Relaxed crystal structures

NbSbO5 (C2/c), relaxed in r2SCAN+rVV10:
{"group": "C2/c", "cell": {"a": 8.418, "b": 6.184, "c": 7.214, "beta": 115.07}, "sites": [["Nb", "4e", 0, 0.4691, 0.25], ["Sb", "4a", 0, 0, 0], ["O", "4e", 0, 0.1236, 0.25], ["O", "8f", 0.0144, 0.3115, 0.956], ["O", "8f", 0.2474, 0.4664, 0.3654]]}

NbAsO5 (C2/c), relaxed in r2SCAN+rVV10:
{"group": "C2/c", "cell": {"a": 8.063, "b": 5.906, "c": 6.917, "beta": 115.03}, "sites": [["Nb", "4e", 0, 0.4508, 0.25], ["As", "4a", 0, 0, 0], ["O", "4e", 0, 0.0961, 0.25], ["O", "8f", 0.0121, 0.3022, 0.9689], ["O", "8f", 0.2566, 0.4742, 0.3744]]}
